Relaxed surfaces of UO3 (Pm-3m)

Miller indices refer to the conventional cell with roughly a = 4.2 Å. A slab's termination, or an adsorbate's site, needn't be the most stable one. Unless it was free, the lattice is the bulk crystal's, which may come from another functional.

A (100) slab (24 O and 8 U atoms), relaxed in r2SCAN+rVV10 with the first 14 atoms held:
32
Lattice="5.8448 0 0 0 5.8448 0 0 0 31.9516" pbc="T T F"
U 0 0 13.909
O 1.461 1.461 13.909
O 4.384 1.461 13.909
U 2.922 2.922 13.909
O 1.461 4.384 13.909
O 4.384 4.384 13.909
O 0 0 15.976
O 2.922 2.922 15.976
U 0 0 18.042
O 1.461 1.461 18.042
O 4.384 1.461 18.042
U 2.922 2.922 18.042
O 1.461 4.384 18.042
O 4.384 4.384 18.042
O 0 0 7.962
O 1.542 1.542 9.721
O 4.303 1.542 9.721
O 1.542 4.303 9.721
O 4.303 4.303 9.721
U 0 0 9.751
U 2.922 2.922 9.78
O 0 0 11.712
O 2.922 2.922 11.939
O 0 0 20.013
O 2.922 2.922 20.24
U 0 0 22.172
O 1.381 1.381 22.231
O 4.464 1.381 22.231
U 2.922 2.922 22.2
O 1.381 4.464 22.231
O 4.464 4.464 22.231
O 2.922 2.922 23.989

A (210) slab (42 O and 14 U atoms), relaxed in r2SCAN+rVV10 with the first 18 atoms held:
56
Lattice="8.2658 0 0 0 9.2415 0 0 0 28.3581" pbc="T T F"
O 0 0 12.331
O 4.133 0 12.331
O 0 2.772 13.255
O 4.133 2.772 13.255
U 0 7.393 13.255
O 2.066 7.393 13.255
U 4.133 7.393 13.255
O 6.199 7.393 13.255
O 0 5.545 14.179
O 4.133 5.545 14.179
U 0 3.697 15.103
O 2.066 3.697 15.103
U 4.133 3.697 15.103
O 6.199 3.697 15.103
O 0 8.317 15.103
O 4.133 8.317 15.103
O 0 1.848 16.027
O 4.133 1.848 16.027
O 2.154 0.375 7.054
O 8.238 4.83 7.911
O 3.623 7.273 8.732
O 0.72 7.544 8.678
U 2.088 8.936 8.736
O 6.02 5.819 9.364
O 3.555 0.809 9.523
U 8.237 5.571 9.524
U 4.074 5.548 9.552
O 0.464 0.943 9.739
O 2.145 5.197 9.712
O 4.374 3.729 10.314
O 8.054 3.626 10.528
O 6.07 1.673 11.244
O 8.25 6.438 11.258
U 0.01 1.868 11.401
U 4.126 1.85 11.372
O 4.098 6.484 11.484
O 2.192 2.054 11.563
O 6.325 9.036 16.795
O 8.23 4.606 16.874
U 4.143 9.222 16.957
U 8.259 9.24 16.986
O 1.937 0.176 17.114
O 4.117 4.652 17.1
O 3.921 7.464 17.83
O 0.241 7.361 18.044
O 4.597 0.906 18.619
O 6.278 5.892 18.646
O 7.688 1.039 18.835
U 4.104 5.518 18.834
U 8.207 5.542 18.806
O 1.887 5.271 18.994
U 6.221 2.154 19.622
O 7.756 3.817 19.626
O 4.853 3.546 19.68
O 4.106 6.26 20.447
O 6.287 1.474 21.304

A (100) slab (36 O and 12 U atoms), relaxed in r2SCAN+rVV10 with the first 14 atoms held:
48
Lattice="5.8448 0 0 0 5.8448 0 0 0 40.2175" pbc="T T F"
U 0 0 18.042
O 1.461 1.461 18.042
O 4.384 1.461 18.042
U 2.922 2.922 18.042
O 1.461 4.384 18.042
O 4.384 4.384 18.042
O 0 0 20.109
O 2.922 2.922 20.109
U 0 0 22.175
O 1.461 1.461 22.175
O 4.384 1.461 22.175
U 2.922 2.922 22.175
O 1.461 4.384 22.175
O 4.384 4.384 22.175
O 0 0 7.917
U 0 0 9.703
O 1.551 1.551 9.689
O 4.294 1.551 9.689
O 1.551 4.294 9.689
O 4.294 4.294 9.689
U 2.922 2.922 9.759
O 0 0 11.615
O 2.922 2.922 11.991
U 0 0 13.889
O 1.417 1.417 13.891
O 4.427 1.417 13.891
U 2.922 2.922 13.91
O 1.417 4.427 13.891
O 4.427 4.427 13.891
O 2.922 2.922 15.892
O 0 0 16.045
O 2.922 2.922 24.172
O 0 0 24.325
U 0 0 26.308
O 1.505 1.505 26.327
O 4.34 1.505 26.327
U 2.922 2.922 26.328
O 1.505 4.34 26.327
O 4.34 4.34 26.327
O 0 0 28.226
O 2.922 2.922 28.603
U 0 0 30.459
O 1.371 1.371 30.528
O 4.474 1.371 30.528
U 2.922 2.922 30.515
O 1.371 4.474 30.528
O 4.474 4.474 30.528
O 2.922 2.922 32.301
